Relaxed structures: β-Al0.75In0.25GaO3/β-Al1.5Ga0.5O3 on β-Al1.25In0.25Ga0.5O3(010)

Each layer is strained to the substrate's lattice, and an alloy is one ordered cell. In a superlattice, the layers' middles were held while the interfaces relaxed.

Bulk beta-Al0.75In0.25GaO3, strained in its (010) plane (Al0.75In0.25GaO3), relaxed in r2SCAN:
{"group": "Pm", "cell": {"a": 5.743, "b": 3.037, "c": 12.157, "beta": 103.47}, "sites": [["Al", "1a", 0.3271, 0, 0.6664], ["Al", "1b", 0.2967, 0.5, 0.15], ["Al", "1b", 0.6796, 0.5, 0.8403], ["Ga", "1a", 0.1972, 0, 0.9066], ["Ga", "1a", 0.7836, 0, 0.0816], ["Ga", "1b", 0.2191, 0.5, 0.4206], ["Ga", "1b", 0.8124, 0.5, 0.6069], ["In", "1a", 0.6839, 0, 0.3412], ["O", "1a", 0.1021, 0, 0.1516], ["O", "1a", 0.2736, 0, 0.5085], ["O", "1a", 0.4392, 0, 0.8266], ["O", "1a", 0.5391, 0, 0.1587], ["O", "1a", 0.7598, 0, 0.5199], ["O", "1a", 0.8788, 0, 0.833], ["O", "1b", 0.1317, 0.5, 0.6709], ["O", "1b", 0.2462, 0.5, 0.9934], ["O", "1b", 0.4096, 0.5, 0.3169], ["O", "1b", 0.5642, 0.5, 0.681], ["O", "1b", 0.7348, 0.5, 0.9941], ["O", "1b", 0.9213, 0.5, 0.3318]]}

A superlattice of the two layers (31 Al, 21 Ga, 4 In and 84 O atoms), relaxed in r2SCAN:
140
Lattice="5.743 0 0 -2.8324 11.8224 0 0 0 20.8012" pbc="T T T"
Ga 4.294 0.99 0.043
O 0.173 1.839 0.031
O 2.657 1.886 0.047
O 0.101 5.978 0.02
Al -0.016 7.877 0.039
O 0.139 9.807 0.039
Al -1.426 10.732 0.037
O 2.867 6.123 0.087
O 2.723 9.934 0.05
Al 1.298 1.771 1.541
O 1.468 3.746 1.525
O 4.36 3.897 1.513
Ga 0.073 4.958 1.541
O 1.31 8.066 1.529
Al 1.526 9.953 1.535
O -1.399 11.726 1.49
O 1.402 11.771 1.546
Ga 2.944 7.19 1.56
O -1.146 7.938 1.55
O 0.163 1.793 3.045
In 2.966 4.034 3.033
O 0.13 6.014 3.044
O 2.692 9.85 3.048
Ga -1.433 10.727 3.033
Ga 4.272 0.979 3.057
O 2.644 1.875 3.05
O 2.888 6.14 3.055
Al -0.007 7.886 3.051
O 0.184 9.781 3.052
Al 1.279 1.774 4.556
O 1.455 3.746 4.556
O 4.351 3.923 4.556
Ga 0.067 4.973 4.556
Ga 2.946 7.175 4.556
O -1.144 7.931 4.556
O 1.311 8.051 4.556
Al 1.523 9.935 4.556
O -1.4 11.744 4.556
O 1.404 11.753 4.556
Ga 4.269 0.964 6.075
O 0.157 1.793 6.075
O 2.646 1.876 6.075
In 2.961 4.034 6.075
O 0.131 6.011 6.075
O 2.891 6.147 6.075
Al -0.009 7.879 6.075
O 0.181 9.772 6.075
O 2.688 9.848 6.075
Ga -1.435 10.719 6.075
Al 1.291 1.787 7.585
O 1.469 3.746 7.608
O 4.348 3.91 7.613
Ga 0.07 4.959 7.587
Ga 2.947 7.18 7.581
O -1.141 7.928 7.591
O 1.309 8.049 7.596
Al 1.521 9.938 7.591
O -1.397 11.756 7.59
O 1.404 11.761 7.595
Ga 4.291 0.978 9.105
O 0.172 1.831 9.114
O 2.658 1.883 9.104
O 0.104 5.964 9.124
O 2.87 6.119 9.063
Al -0.013 7.857 9.108
O 0.183 9.773 9.11
O 2.685 9.887 9.097
Ga -1.426 10.734 9.11
In 2.981 4.029 9.161
Al 1.332 1.792 10.61
Ga 0.041 4.894 10.632
Ga 2.924 7.076 10.613
O -1.183 7.896 10.591
O 1.321 8.04 10.611
Al 1.529 9.965 10.604
O -1.366 11.748 10.643
O 1.53 3.769 10.744
O 1.411 11.819 10.655
O 4.24 3.94 10.812
O 2.842 5.902 12.04
Al 4.311 1.042 12.077
O 0.17 1.805 12.081
O 2.767 2.004 12.084
Al 2.94 3.981 12.136
O 0.099 5.989 12.091
Al -0.024 7.858 12.076
O 0.138 9.795 12.078
O 2.732 9.941 12.069
Al -1.42 10.737 12.08
O 4.249 0.059 13.539
Al 1.372 1.806 13.528
O 1.583 3.799 13.547
Ga 0.006 4.847 13.527
Ga 2.903 6.986 13.526
O -1.22 7.869 13.531
O 1.329 8.031 13.538
Al 1.535 9.995 13.535
O -1.343 11.739 13.531
O 4.129 3.971 13.568
Al 4.322 1.065 14.99
O 0.179 1.845 14.99
O 2.767 2.019 14.99
Al 2.938 3.986 14.99
O 0.077 5.947 14.99
O 2.833 5.875 14.99
Al -0.027 7.836 14.99
O 0.143 9.804 14.99
O 2.731 9.978 14.99
Al -1.411 10.758 14.99
O 4.25 0.07 16.443
Al 1.377 1.822 16.443
O 1.583 3.794 16.443
O 4.128 3.956 16.443
Ga 0.005 4.833 16.443
Ga 2.905 6.989 16.443
O -1.217 7.867 16.443
O 1.328 8.028 16.443
Al 1.533 10 16.443
O -1.339 11.753 16.443
Al 2.933 3.985 17.846
Al 4.313 1.056 17.894
O 0.178 1.8 17.892
O 2.761 1.999 17.9
O 2.841 5.906 17.93
O 0.1 5.992 17.87
Al -0.022 7.862 17.888
O 0.141 9.804 17.884
O 2.736 9.948 17.897
Al -1.417 10.749 17.895
O 1.528 3.774 19.215
O 4.243 3.936 19.155
O 4.239 0.004 19.304
Ga 0.041 4.896 19.324
Ga 2.922 7.087 19.345
Al 1.341 1.775 19.351
O -1.186 7.908 19.364
O 1.321 8.059 19.36
Al 1.535 9.98 19.361
O -1.371 11.712 19.369
In 2.974 4.035 20.786
